Relaxed point defects in ScSbO4 (I41md)

Each is one defect in a periodic cell, named by the atoms that it adds and removes. Nearby atoms may have rearranged, and its site needn't be the most stable one. Unless it was free, the lattice is the bulk crystal's, which may come from another functional.

Sc in place of one Sb atom (O64Sb15Sc17, charge -2), loosely relaxed in r2SCAN:
96
Lattice="6.6747 -6.6747 6.3825 6.6747 6.6747 6.3825 -6.6747 -6.6747 6.3825" pbc="T T T"
Sc 0.002 0.002 0.002
O 1.366 0.002 1.567
O 0 -2.141 3.317
Sc 3.288 0.001 4.725
Sb 0.002 -3.338 4.837
O 1.327 0.005 4.777
O -2.056 -3.333 4.89
O 2.059 -3.333 4.889
O 4.627 -3.333 4.884
O 4.627 3.337 4.884
O 0.001 -4.635 6.282
O 0.003 -2.063 6.304
Sc 0.002 0.002 6.264
Sb -3.331 -3.337 6.439
Sb 3.333 -3.337 6.438
O -3.273 -5.372 6.452
O 3.275 -5.372 6.452
O 3.364 -1.293 6.489
O 3.366 1.296 6.489
O 5.312 -6.671 7.949
O 4.631 -3.355 7.876
O -2.041 -3.324 7.889
Sc 0.001 -3.325 7.92
O 2.043 -3.324 7.889
O 4.632 3.357 7.876
Sb -3.357 -6.674 8.011
Sb 3.36 -6.673 8.011
Sc 6.676 -3.381 7.953
Sb 3.336 0.002 8.032
Sc 6.676 3.387 7.954
O -1.284 -6.674 8.072
O 1.287 -6.673 8.073
O 1.294 0.003 8.087
O 5.383 0.001 8.068
O 7.969 0.001 8.068
O -3.316 -7.971 9.465
O 3.32 -7.97 9.464
O -3.314 -5.376 9.464
O 3.318 -5.376 9.465
Sc -3.345 -3.349 9.521
Sc 3.348 -3.348 9.521
O 3.35 -1.3 9.474
O 3.351 1.302 9.474
Sb 0.001 -6.673 9.632
Sc 6.674 -6.671 9.636
Sb 0.001 0.002 9.635
Sb 6.676 0.002 9.621
O 0.001 -8.724 9.672
O 0.001 -4.622 9.672
O 6.675 -4.531 9.699
O 0.002 -2.055 9.678
O 6.676 -2.009 9.666
O 6.676 2.011 9.666
O -1.295 -6.673 11.073
O 1.298 -6.674 11.072
Sc 3.388 -6.673 11.108
O 1.304 0.002 11.067
Sc 3.339 0.001 11.111
O 5.381 0.001 11.071
O 7.971 0.001 11.071
Sc 10.013 0.001 11.111
Sb 0.002 -10.001 11.233
O 5.35 -6.673 11.16
Sb 0.002 -3.344 11.233
Sb 6.676 -3.333 11.22
O 2.051 -10.007 11.266
O 2.051 -3.338 11.266
O 4.618 -3.339 11.273
O 8.734 -3.339 11.272
O 0.002 -11.299 12.659
O 0.002 -8.715 12.681
Sc 0.001 -6.672 12.703
O 0.002 -4.63 12.681
O 6.675 -4.609 12.686
O 0.001 -2.045 12.66
O 6.676 -2.036 12.664
Sc 6.676 0.002 12.707
Sb 3.343 -3.336 12.821
Sb 10.008 -3.336 12.821
O 3.402 -1.3 12.835
O 9.95 -1.3 12.836
O 3.311 -7.968 12.871
O 3.311 -5.379 12.871
O 2.045 -10.03 14.259
O 2.046 -3.318 14.259
O 4.634 -3.348 14.272
Sc 6.676 -3.346 14.302
O 8.719 -3.349 14.272
Sb 3.341 -6.673 14.414
O 5.383 -6.673 14.469
O 3.327 -7.975 15.856
O 3.327 -5.373 15.857
Sc 3.33 -3.324 15.904
Sc 10.024 -3.323 15.904
O 6.675 -4.616 16.06
O 5.374 -6.673 17.45

Sc in place of one Sb atom (O64Sb15Sc17, charge -1, atomic moments summing to 0.8 μB), loosely relaxed in r2SCAN:
96
Lattice="6.6747 -6.6747 6.3825 6.6747 6.6747 6.3825 -6.6747 -6.6747 6.3825" pbc="T T T"
O 1.368 0.002 1.565
Sc 0.002 0.001 3.221
O 0.001 -2.129 3.325
Sc 3.319 0.001 4.727
Sb 0.001 -3.353 4.834
O 1.322 0.002 4.778
O -2.052 -3.332 4.89
O 2.055 -3.332 4.889
O 4.626 -3.331 4.884
O 4.626 3.335 4.884
O 0.001 -4.633 6.288
O 0.002 -2.055 6.294
Sc 0.002 0.002 6.293
Sb -3.334 -3.338 6.437
Sb 3.336 -3.338 6.437
O -3.273 -5.371 6.453
O 3.275 -5.371 6.453
O 3.36 -1.292 6.485
O 3.361 1.295 6.485
O 5.31 -6.672 7.947
O 4.631 -3.355 7.879
Sc 6.676 -3.379 7.949
O -2.04 -3.321 7.886
Sc 0.001 -3.329 7.929
O 2.042 -3.322 7.886
O 4.631 3.358 7.879
Sc 6.676 3.383 7.949
Sb -3.353 -6.673 8.006
Sb 3.356 -6.673 8.006
Sb 3.338 0.002 8.033
O -1.286 -6.673 8.074
O 1.289 -6.673 8.074
O 1.294 0.003 8.088
O 5.383 0.002 8.068
O 7.969 0.002 8.068
O -3.321 -7.967 9.469
O 3.325 -7.967 9.469
O -3.321 -5.379 9.468
O 3.324 -5.379 9.469
Sc -3.342 -3.342 9.523
Sc 3.344 -3.341 9.523
O 3.35 -1.298 9.473
O 3.351 1.302 9.474
Sc 3.345 3.345 9.522
Sb 0.001 -6.673 9.629
Sb 0.001 0.002 9.64
Sb 6.676 0.002 9.619
O 0.001 -8.723 9.672
O 0.001 -4.623 9.673
O 6.675 -4.543 9.707
O 0.001 -2.055 9.677
O 6.676 -2.012 9.662
O 6.675 2.014 9.662
O -1.291 -6.673 11.073
O 1.293 -6.673 11.073
Sc 3.357 -6.674 11.11
O 1.305 0.002 11.067
Sc 3.339 0.001 11.111
O 5.383 0.001 11.07
O 7.969 0.001 11.07
Sc 10.013 0.001 11.111
Sb 0.002 -10.001 11.233
O 5.355 -6.674 11.16
Sb 0.002 -3.343 11.233
Sb 6.676 -3.32 11.217
O 2.051 -10.006 11.266
O 2.051 -3.339 11.266
O 4.622 -3.34 11.272
O 8.73 -3.34 11.272
O 0.001 -11.3 12.661
O 0.002 -8.716 12.681
Sc 0.001 -6.672 12.709
O 0.002 -4.629 12.681
O 6.676 -4.616 12.676
O 0.002 -2.045 12.661
O 6.676 -2.039 12.67
Sc 6.676 0.001 12.707
Sb 3.341 -3.334 12.82
Sb 10.011 -3.334 12.82
O 3.402 -1.301 12.836
O 9.949 -1.301 12.836
Sc 0.002 0.002 12.757
O 3.316 -7.967 12.868
O 3.316 -5.38 12.868
O 2.047 -10.03 14.262
O 4.635 -3.352 14.268
O 8.717 -3.352 14.269
O 2.046 -3.316 14.262
Sc 6.676 -3.343 14.31
Sb 3.339 -6.673 14.415
O 5.383 -6.673 14.47
O 3.327 -7.973 15.856
O 3.327 -5.373 15.856
Sc 3.333 -3.33 15.905
O 6.675 -4.616 16.06
O 5.372 -6.673 17.45

Sb in place of one O atom (O63Sb17Sc16, charge +1), loosely relaxed in r2SCAN:
96
Lattice="6.6747 -6.6747 6.3825 6.6747 6.6747 6.3825 -6.6747 -6.6747 6.3825" pbc="T T T"
O 2.931 -1.216 3.134
O 0.113 -2.197 3.338
Sb 0.958 -0.43 3.257
Sb -0.03 -3.438 4.894
O 2.02 -3.352 4.929
O -2.07 -3.331 4.872
O 4.602 -3.308 4.866
Sc 3.467 0.158 4.851
O 4.635 3.287 4.863
O 1.48 -0.083 5.11
O 6.602 -4.559 6.348
O -0.125 -2.054 6.251
O 6.57 4.649 6.298
O -3.191 -5.359 6.432
O -0.052 -4.664 6.37
Sb 3.329 -3.327 6.45
O 3.253 -5.372 6.472
Sb -3.338 -3.356 6.452
O 3.462 -1.289 6.5
Sb 3.374 3.343 6.476
O 3.459 1.314 6.557
O -5.169 -6.789 7.657
Sc 6.666 -2.988 7.838
Sb 3.221 -6.756 7.943
Sb -3.236 -6.67 7.924
O 5.198 -6.71 7.912
O -2.086 -3.346 7.934
Sc -0.054 -3.27 7.931
O 1.998 -3.289 7.867
O 4.595 -3.348 7.938
Sc 6.647 3.313 7.911
O 4.627 3.42 7.944
Sb 3.333 -0.012 8.042
O 7.971 -0.004 8.04
O -1.276 -6.752 8.134
O 1.255 -6.634 8.06
O 1.285 -0.05 8.071
O 5.389 -0.013 8.064
O -3.451 -5.43 9.438
O 3.484 -5.375 9.424
Sb 5.577 -5.302 9.353
O 3.24 -7.946 9.477
Sc 9.953 -3.326 9.546
O 3.34 -1.287 9.498
O 3.326 1.296 9.468
Sc 9.941 3.313 9.54
Sb 0.049 -6.65 9.646
Sc 3.115 -3.243 9.569
O 6.724 -1.965 9.624
Sb 6.676 -0.003 9.625
O 0.056 -8.69 9.709
O 0.014 -4.612 9.654
O 0.02 -2.03 9.677
O 6.669 2.013 9.671
O -1.258 -6.67 11.049
O 5.347 -6.418 11.014
O 1.336 -6.546 11.08
O 1.288 0.025 11.073
Sc 3.332 0.02 11.109
O 5.366 0.024 11.056
O 7.952 0.045 11.099
Sc 9.986 0.034 11.106
Sb -0.018 -10.029 11.216
Sc 3.32 -6.779 11.172
Sb -0.039 -3.307 11.229
O 2.038 -10.024 11.301
O 4.505 -3.408 11.267
Sb 6.727 -3.404 11.318
O 8.823 -3.436 11.345
O 1.97 -3.316 11.315
O 0.004 -8.622 12.559
Sc 0.007 -6.594 12.73
Sc 6.565 -6.649 12.731
O -0.052 -4.611 12.675
O 6.682 -2.046 12.698
Sc 6.616 -0.03 12.674
Sb 3.344 -3.348 12.841
O 3.537 -1.311 12.811
O 9.931 -1.313 12.79
O 3.359 -7.987 12.877
O 3.331 -5.406 12.895
O 6.614 -4.661 12.911
O 2.017 -3.298 14.247
O 1.997 -10.04 14.262
Sc 6.661 -3.29 14.349
O 8.721 -3.32 14.276
Sb 3.323 -6.68 14.435
O 4.587 -3.261 14.357
O 5.352 -6.726 14.498
O 3.282 -7.973 15.878
O 3.282 -5.363 15.856
Sc 9.954 -3.348 15.92
Sb 6.684 -6.661 16.001
O 6.689 -4.616 16.053
O 5.356 -6.633 17.413
Sc 6.624 -6.646 19.058

Sb in place of one O atom (O63Sb17Sc16, charge +3), loosely relaxed in r2SCAN:
96
Lattice="6.6747 -6.6747 6.3825 6.6747 6.6747 6.3825 -6.6747 -6.6747 6.3825" pbc="T T T"
O 2.939 -1.235 3.105
O 3.172 1.219 3.066
Sb 0.985 -0.407 3.214
O 0.111 -2.157 3.313
Sc 3.481 0.073 4.848
Sb -0.014 -3.378 4.885
O -2.06 -3.293 4.862
O 2.037 -3.327 4.939
O 4.615 -3.307 4.869
O 4.569 3.287 4.865
O 1.48 -0.115 5.075
O -0.045 -4.621 6.342
O -0.117 -2.029 6.278
O 6.548 4.665 6.292
O -3.19 -5.372 6.414
Sb -3.327 -3.369 6.44
O 3.264 -5.383 6.461
Sb 3.368 -3.353 6.459
O 3.501 -1.318 6.535
O 3.433 1.298 6.52
O -5.168 -6.793 7.652
Sc 6.694 -2.995 7.792
Sb -3.223 -6.671 7.918
O -2.079 -3.388 7.927
Sc -0.049 -3.281 7.934
O 2.022 -3.313 7.857
Sc 6.628 3.322 7.909
O 4.602 3.389 7.902
Sb 3.245 -6.726 7.951
O 5.241 -6.554 7.978
O 4.655 -3.456 8
Sb 3.336 -0.004 8.043
O -1.268 -6.692 8.135
O 1.277 -6.57 8.073
O 7.951 -0.075 8.075
O 1.285 0.006 8.066
O 5.406 -0.047 8.091
O 3.254 -7.955 9.438
O 3.5 -5.374 9.5
Sb 5.54 -5.321 9.541
O 3.329 -1.299 9.482
O 3.354 1.287 9.478
O 9.915 1.295 9.486
Sc 9.93 3.294 9.545
Sb 0.054 -6.646 9.641
Sc 3.077 -3.243 9.561
Sb 0.012 0.012 9.627
Sb 6.676 0.033 9.638
O 0.045 -8.696 9.665
O 0.026 -4.591 9.68
O 6.699 -2.059 9.696
O 0.018 -2.03 9.678
O 6.672 2.036 9.684
O -1.25 -6.663 11.043
O 1.329 -6.571 11.081
O 5.314 -6.518 11.08
O 1.29 0.024 11.077
Sc 3.33 -0.008 11.108
O 5.379 -0.032 11.062
O 7.948 -0.025 11.097
Sc 9.996 -0.007 11.099
Sb -0.003 -10.009 11.198
Sc 3.286 -6.879 11.191
O 4.586 -3.379 11.248
Sb -0.06 -3.297 11.236
O 2.049 -9.981 11.284
O 8.669 -3.37 11.267
O 1.996 -3.301 11.327
Sb 6.652 -3.153 11.345
O -0.01 -8.609 12.547
O 6.622 -4.589 12.648
O -0.043 -11.209 12.717
Sc 6.595 -6.654 12.728
Sc 0.013 -6.584 12.728
O -0.055 -4.602 12.667
Sc 6.633 0.055 12.701
Sb 9.997 -3.345 12.829
O 6.646 -1.97 12.81
O 3.548 -1.332 12.819
O 9.947 -1.316 12.812
O 3.354 -8.005 12.916
O 3.296 -5.418 12.876
Sb 3.329 -3.364 12.851
O 8.689 -3.375 14.247
O 1.998 -10.058 14.251
O 2.005 -3.309 14.253
O 4.594 -3.343 14.339
Sb 3.331 -6.679 14.439
Sc 6.647 -3.369 14.359
O 5.37 -6.639 14.486
Sc 3.284 -10.022 15.9
O 3.327 -7.99 15.864
Sc 9.975 -3.361 15.897
O 6.701 -4.617 16.062
O 5.358 -6.623 17.415
Sc 6.62 -6.618 19.055

Sb in place of one O atom (O63Sb17Sc16, charge +5), loosely relaxed in r2SCAN:
96
Lattice="6.6747 -6.6747 6.3825 6.6747 6.6747 6.3825 -6.6747 -6.6747 6.3825" pbc="T T T"
O 1.279 -0.015 1.747
O -0.093 -2.013 3.338
Sb 0.013 0.004 3.305
Sc 3.431 0.116 4.678
Sb -0.157 -3.377 4.818
O 4.591 -3.387 4.846
O 1.293 -0.017 4.789
O -2.154 -3.418 4.868
O 4.588 3.345 4.872
O 1.966 -3.058 4.972
O 0.028 -4.653 6.259
O -0.348 -2.098 6.283
O 6.566 -2.035 6.291
Sb 3.391 -3.392 6.415
Sc 1.32 -1.196 6.427
O -3.404 -5.385 6.493
O 3.258 -5.38 6.471
O 3.417 -1.235 6.473
O 3.36 1.305 6.487
O 1.939 -3.028 7.717
Sc -0.143 -3.465 7.944
O -2.12 -3.381 7.885
O 4.57 -3.397 7.922
Sc 6.63 -3.364 7.874
O 4.603 3.339 7.913
Sc 6.637 3.381 7.9
Sb -3.342 -6.651 8.037
Sb 3.343 -6.661 8.034
O 7.946 0.054 8.038
O 1.272 -6.763 8.07
O -1.276 -6.636 8.063
O 5.388 -6.602 8.143
O 1.332 0.027 8.063
Sb 3.47 0.095 8.085
O 5.438 0.108 8.082
O -3.27 -7.972 9.454
O 3.353 -7.976 9.458
O -3.368 -5.357 9.464
O 3.198 -5.359 9.461
Sc 3.209 -3.303 9.479
O 6.655 -1.955 9.534
O 3.396 -1.266 9.468
O 3.342 1.337 9.521
Sc 9.933 3.34 9.536
Sb 0.004 -6.605 9.623
O -0.009 -2.028 9.628
Sb 0.045 0.03 9.633
Sb 6.7 0.082 9.623
O 0.054 -4.587 9.678
O 6.705 -4.602 9.735
O 6.732 2.093 9.656
O -0.04 -8.646 9.757
Sb 6.712 -3.121 11.046
Sc 3.215 -6.786 11.059
O -1.281 -6.583 11.054
O 1.264 -6.644 11.094
O 7.984 -0.064 11.057
O 1.312 0.011 11.08
O 5.405 0.01 11.061
Sc 10.046 -0.005 11.12
Sc 3.349 0.051 11.127
Sb -0.03 -10.013 11.24
O 5.318 -6.533 11.157
Sb -0.037 -3.285 11.225
O 1.991 -9.961 11.27
O 4.685 -3.466 11.286
O 8.667 -3.385 11.295
O 2.053 -3.281 11.268
O 6.635 -2.112 12.65
O -0.042 -11.311 12.659
Sc -0.04 -6.649 12.699
O 0.005 -4.587 12.654
O -0.031 -2.006 12.668
Sc 6.69 0.011 12.693
Sb 3.257 -10.023 12.827
O 3.563 -5.401 12.833
Sb 5.616 -5.448 12.797
Sb 10.024 -3.318 12.83
Sb 3.291 -3.21 12.796
O 3.273 -7.96 12.873
O 10.021 -1.275 12.87
O 3.4 -1.249 12.857
O 4.71 -3.505 14.136
O 8.65 -3.391 14.207
O 2.054 -3.325 14.246
O 1.98 -9.986 14.279
O 5.343 -6.632 14.397
Sb 3.235 -6.748 14.46
Sc 6.712 -3.033 14.466
O 3.292 -5.379 15.836
Sc 3.288 -10.016 15.901
O 3.35 -7.992 15.894
Sc 9.937 -3.332 15.9
O 6.686 -4.574 16.006
O 5.398 -6.634 17.419
Sc 6.683 -6.659 19.113

Sb in place of one O atom (O63Sb17Sc16, charge -1), loosely relaxed in r2SCAN:
96
Lattice="6.6747 -6.6747 6.3825 6.6747 6.6747 6.3825 -6.6747 -6.6747 6.3825" pbc="T T T"
O -0.084 -2.126 3.362
O 1.225 0.018 4.711
Sc 3.239 -0.008 4.743
O -1.976 -3.366 4.89
Sb 0.01 -3.434 4.887
O 1.995 -3.397 4.862
O 4.484 -3.346 4.945
O 4.705 3.354 4.953
O 0.097 -2.102 6.296
O 0.015 -4.682 6.367
Sb -3.254 -3.31 6.422
Sc 0.075 -0.03 6.426
O -3.254 -5.357 6.498
O 3.276 -5.372 6.509
Sb 3.268 -3.346 6.454
O 3.274 -1.299 6.461
O 3.333 1.267 6.504
O 6.772 -4.622 7.053
O 5.211 -6.999 7.793
O -5.146 -6.714 7.805
Sb -3.167 -6.811 7.918
O -2.004 -3.275 7.885
Sc 0.042 -3.316 7.938
O 4.601 -3.236 7.892
Sc 6.504 -2.656 7.85
O 4.62 3.381 7.862
Sc 6.647 3.472 7.912
O -1.227 -6.69 8.017
Sb 3.303 -6.737 7.998
O 2.053 -3.363 7.957
O 5.361 -0.093 8.023
Sb 3.324 -0.043 8.033
O 7.934 -0.022 8.04
O 1.291 -6.661 8.1
O 1.321 -0.18 8.108
Sb 7.876 -4.94 8.737
O -3.411 -5.363 9.309
O 3.365 1.295 9.432
O 3.345 -7.961 9.536
O -3.284 -7.946 9.478
O 3.496 -5.422 9.456
O 3.366 -1.299 9.528
Sc 3.346 3.34 9.532
O -0.022 -8.678 9.634
Sb -0.028 -6.689 9.626
Sc 3.379 -3.35 9.568
Sc -3.074 -3.212 9.619
Sb 6.654 0.086 9.623
O 6.641 2.07 9.604
O -0.056 -4.618 9.658
O -0.065 -2.036 9.693
O 6.644 -1.85 9.681
Sb 6.227 -6.872 9.843
O -1.377 -6.548 11.026
O 7.979 0.145 11.044
O 1.24 -6.557 11.068
O 1.264 0.115 11.056
Sc 3.325 0.073 11.098
O 5.376 0.123 11.099
Sc 9.994 0.087 11.135
Sb 0.007 -10.125 11.192
Sc 3.228 -6.633 11.154
Sb 6.623 -3.492 11.223
O 8.863 -3.457 11.24
O 2.011 -3.39 11.24
Sb 0.031 -3.323 11.225
O 2.194 -10.021 11.31
O 4.504 -3.43 11.347
O 5.204 -6.885 11.474
O -0.02 -8.563 12.5
O 6.696 -2.086 12.586
O 0.088 -1.987 12.628
Sc -0.068 -6.546 12.674
O 0.011 -4.559 12.725
O 3.426 -1.328 12.748
Sc 6.76 -0.066 12.665
O 6.692 -4.701 12.824
Sb 3.282 -3.361 12.847
Sb 9.972 -3.344 12.837
O 9.804 -1.309 12.788
O 3.217 -7.974 12.888
O 3.234 -5.385 12.905
O 2.097 -9.927 14.312
O 4.589 -3.28 14.273
Sc 6.656 -3.31 14.291
O 8.722 -3.307 14.314
O 2.012 -3.25 14.299
O 5.329 -6.85 14.445
Sb 3.312 -6.692 14.413
O 6.626 -4.768 15.681
O 3.331 -5.369 15.822
O 3.297 -7.943 15.916
Sc 3.362 -3.337 15.926
Sb 6.643 -6.664 15.976
O 5.362 -6.576 17.456
Sc 6.611 -6.628 19.083

Sb in place of one O atom (O63Sb17Sc16, charge -3), loosely relaxed in r2SCAN:
96
Lattice="6.6747 -6.6747 6.3825 6.6747 6.6747 6.3825 -6.6747 -6.6747 6.3825" pbc="T T T"
O 1.421 -0.049 1.609
O -0.156 -2.205 3.461
Sc 3.358 -0.006 4.733
Sb 0.002 -3.508 4.841
O 1.338 0.147 4.782
O -2.07 -3.41 4.9
O 2.063 -3.424 4.896
O 4.646 -3.344 4.939
O 4.668 3.374 4.982
O -0.002 -4.708 6.345
O 0.064 -2.191 6.278
Sc -6.618 -6.644 6.362
O 3.394 -1.332 6.419
Sc 0.248 -0.304 6.371
O 3.206 -5.379 6.452
O -3.291 -5.324 6.48
Sb 3.336 -3.362 6.451
O 3.478 1.31 6.464
Sb 3.325 3.324 6.454
O 5.229 -6.808 7.726
O -1.992 -3.262 7.78
O 2.065 -3.325 7.907
O 4.663 -3.345 7.853
Sc 6.728 -3.277 7.895
O 1.494 -0.028 7.889
O 4.583 3.428 7.899
Sb 3.332 -6.709 7.962
Sb -3.302 -6.629 8.04
Sc 0.044 -3.356 7.979
Sb 3.41 -0.041 7.995
O 5.415 -0.044 8.026
Sc 6.604 3.427 8.025
O -1.26 -6.729 8.065
O 1.288 -6.671 8.104
O 7.95 -0.031 8.073
O 8.552 3.413 8.362
O 3.442 -5.438 9.424
O 6.8 -4.596 9.369
O 3.424 1.293 9.429
O -3.229 -7.957 9.495
O 3.301 -7.996 9.469
O -3.247 -5.358 9.492
Sc -3.075 -3.341 9.497
O 3.451 -1.301 9.491
Sc 3.343 3.305 9.546
Sb -0.025 -6.576 9.641
Sb 6.637 -6.603 9.592
O -0.262 -4.644 9.622
Sc 3.428 -3.375 9.567
O 6.708 -2.009 9.619
Sb 6.652 -0.032 9.625
O 6.559 1.931 9.631
O -0.307 -2.125 9.667
O 0.03 -8.546 9.777
O 1.815 -3.362 10.743
O 7.972 0.023 11.042
Sc 3.301 -6.715 11.056
O -1.278 -6.623 11.131
O 1.304 -6.483 11.059
Sb 6.921 -3.382 11.09
O 1.343 -0.012 11.128
O 5.394 -0.05 11.1
Sc 10.032 0.02 11.119
Sc 3.344 0.069 11.095
O 2.041 -10.035 11.234
Sb -0.042 -3.328 11.193
O 8.922 -3.344 11.186
Sb 0.004 -9.963 11.264
O 4.424 -3.581 11.422
O 5.319 -6.323 11.458
O 0.071 -8.638 12.646
O 0.081 -11.263 12.683
Sc 0.027 -6.598 12.709
O 0.053 -4.57 12.714
O 0.232 -2.067 12.684
O 6.774 -2.056 12.713
Sc 6.711 -0.06 12.699
Sb 3.307 -10.023 12.802
O 3.136 -8.032 12.762
Sb 2.706 -3.005 12.841
O 9.792 -1.343 12.826
O 3.239 -5.456 12.925
Sb 5.16 -4.815 12.863
O 3.476 -1.121 12.856
O 5.169 -6.79 14.035
O 8.65 -3.462 14.248
O 4.561 -3.326 14.217
O 2.118 -9.984 14.329
Sb 3.255 -6.829 14.394
Sc 6.697 -2.955 14.471
O 3.434 -5.456 15.8
O 3.333 -8.013 15.903
Sc 3.403 -3.379 15.946
Sb 6.608 -6.635 16.078
O 6.619 -4.37 16.066
O 5.337 -6.683 17.663

Sb in place of one O atom (O63Sb17Sc16, charge +2, atomic moments summing to 0.8 μB), loosely relaxed in r2SCAN:
96
Lattice="6.6747 -6.6747 6.3825 6.6747 6.6747 6.3825 -6.6747 -6.6747 6.3825" pbc="T T T"
O 2.925 -1.224 3.122
Sb 0.968 -0.429 3.233
O 0.111 -2.186 3.325
Sc 3.471 0.135 4.848
Sb -0.022 -3.416 4.891
O -2.064 -3.316 4.869
O 2.029 -3.347 4.933
O 4.61 -3.31 4.868
O 4.604 3.286 4.866
O 1.477 -0.075 5.084
O 6.615 -4.55 6.343
O -0.112 -2.039 6.255
O 6.57 4.653 6.295
O -3.184 -5.364 6.426
O -0.049 -4.642 6.364
Sb -3.334 -3.362 6.446
O 3.255 -5.377 6.47
Sb 3.348 -3.34 6.455
O 3.474 -1.302 6.514
O 3.448 1.309 6.544
Sb 3.342 3.338 6.46
O -5.168 -6.779 7.659
Sc 6.681 -2.996 7.818
Sb -3.229 -6.671 7.921
Sb 3.233 -6.744 7.947
O 5.217 -6.642 7.938
O -2.081 -3.351 7.928
Sc -0.049 -3.263 7.931
O 2.012 -3.297 7.865
Sc 6.637 3.309 7.909
O 4.614 3.411 7.918
O 4.626 -3.401 7.966
Sb 3.334 -0.012 8.042
O -1.272 -6.739 8.133
O 1.265 -6.609 8.067
O 1.284 -0.027 8.069
O 5.397 -0.04 8.079
O 7.959 -0.034 8.058
O -3.456 -5.439 9.44
Sb 5.564 -5.325 9.442
O 3.247 -7.949 9.463
O 3.495 -5.375 9.459
Sc 9.962 -3.333 9.532
O 3.335 -1.293 9.494
O 3.339 1.293 9.469
Sc 9.94 3.304 9.543
Sb 0.049 -6.649 9.644
Sc 3.099 -3.243 9.567
Sb 6.676 0.008 9.635
O 0.056 -8.694 9.693
O 0.011 -4.603 9.663
O 0.023 -2.031 9.681
O 6.719 -2.008 9.666
O 6.663 2.019 9.677
O -1.257 -6.677 11.047
O 1.329 -6.552 11.081
O 5.327 -6.464 11.051
O 1.288 0.032 11.074
Sc 3.33 0.015 11.108
O 5.37 0 11.061
O 7.951 0.026 11.098
Sc 9.99 0.023 11.104
Sb -0.01 -10.024 11.207
Sc 3.299 -6.819 11.183
Sb -0.048 -3.307 11.232
O 2.043 -10.018 11.291
O 4.544 -3.395 11.262
O 8.75 -3.415 11.308
O 1.983 -3.32 11.319
Sb 6.687 -3.281 11.324
O 0.007 -8.621 12.555
Sc 0.007 -6.594 12.729
Sc 6.58 -6.646 12.729
O -0.06 -4.612 12.67
O 6.67 -2.005 12.738
Sc 6.625 0.014 12.686
O 6.614 -4.622 12.793
Sb 3.339 -3.355 12.846
O 3.53 -1.319 12.812
O 9.936 -1.314 12.798
O 3.346 -7.996 12.893
O 3.318 -5.411 12.888
O 1.999 -10.053 14.259
O 2.012 -3.308 14.25
O 8.706 -3.337 14.266
Sb 3.325 -6.681 14.437
O 4.59 -3.283 14.35
Sc 6.656 -3.315 14.352
O 5.36 -6.697 14.491
O 3.292 -7.979 15.874
O 3.273 -5.369 15.859
Sc 9.969 -3.352 15.908
Sb 6.684 -6.661 16.005
O 6.686 -4.617 16.051
O 5.357 -6.634 17.415
Sc 6.622 -6.637 19.057

Sb in place of one O atom (O63Sb17Sc16, charge +4, atomic moments summing to 0.8 μB), loosely relaxed in r2SCAN:
96
Lattice="6.6747 -6.6747 6.3825 6.6747 6.6747 6.3825 -6.6747 -6.6747 6.3825" pbc="T T T"
O 1.292 -0.076 1.719
O -0.093 -2.013 3.338
Sb 0.02 0.014 3.277
Sc 3.429 0.129 4.675
Sb -0.152 -3.384 4.812
O 4.591 -3.391 4.849
O 1.294 -0.014 4.779
O -2.153 -3.418 4.86
O 4.618 3.335 4.868
O 1.966 -3.057 4.97
O 0.028 -4.645 6.263
O -0.349 -2.096 6.272
Sb 3.386 -3.386 6.418
Sc 1.314 -1.187 6.417
O -3.401 -5.379 6.492
O 3.256 -5.374 6.476
O 3.413 -1.232 6.466
O 3.372 1.304 6.492
O 1.937 -3.017 7.716
Sc -0.135 -3.456 7.944
O -2.111 -3.375 7.88
O 4.568 -3.38 7.92
Sc 6.635 -3.343 7.892
O 4.601 3.342 7.919
Sc 6.637 3.382 7.905
Sb -3.346 -6.657 8.033
Sb 3.345 -6.663 8.035
O 7.948 0.034 8.045
O 1.275 -6.746 8.076
O 5.377 -6.652 8.121
O -1.281 -6.629 8.072
O 1.335 0.02 8.066
Sb 3.467 0.093 8.085
O 5.438 0.083 8.089
O -3.264 -7.967 9.466
O 3.338 -7.974 9.468
O -3.385 -5.356 9.454
O 3.21 -5.356 9.457
Sc 3.222 -3.299 9.501
O 3.391 -1.261 9.47
O 3.338 1.339 9.519
Sb 0.007 -6.604 9.625
O 6.734 -4.664 9.579
O -0.015 -2.027 9.628
O 6.668 -1.991 9.592
Sb 0.031 0.024 9.63
Sb 6.699 0.046 9.635
O 0.051 -4.591 9.672
O 6.728 2.076 9.653
O -0.033 -8.645 9.755
Sc 3.225 -6.769 11.062
O -1.281 -6.576 11.055
O 1.269 -6.634 11.098
O 5.321 -6.508 11.136
Sb 6.731 -3.221 11.11
O 1.307 0.011 11.074
O 5.396 0.032 11.063
O 7.986 -0.038 11.067
Sc 10.04 0.001 11.125
Sc 3.346 0.053 11.128
Sb -0.03 -10.02 11.241
Sb -0.036 -3.29 11.228
O 1.992 -9.968 11.268
O 4.566 -3.431 11.282
O 2.006 -3.282 11.266
O 8.756 -3.341 11.291
O -0.037 -11.309 12.67
O -0.11 -8.703 12.658
Sc -0.037 -6.648 12.704
O -0.004 -4.593 12.669
O 6.635 -2.055 12.677
O -0.042 -2.009 12.674
Sc 6.684 0.006 12.697
Sb 3.265 -10.019 12.823
Sb 5.655 -5.458 12.797
Sb 10.034 -3.312 12.826
Sb 3.279 -3.208 12.788
O 3.282 -7.96 12.865
O 3.575 -5.412 12.855
O 10.023 -1.269 12.875
O 3.385 -1.243 12.857
O 4.687 -3.466 14.159
O 8.65 -3.391 14.201
O 2.048 -3.327 14.246
O 1.992 -9.962 14.27
O 5.33 -6.671 14.432
Sc 6.701 -3.019 14.446
Sb 3.243 -6.751 14.463
O 3.287 -5.378 15.84
Sc 3.295 -10.009 15.9
O 3.342 -7.989 15.903
Sc 3.284 -3.333 15.904
Sc 9.921 -3.331 15.895
O 6.679 -4.575 16.007
O 5.392 -6.633 17.428
Sc 6.681 -6.662 19.111
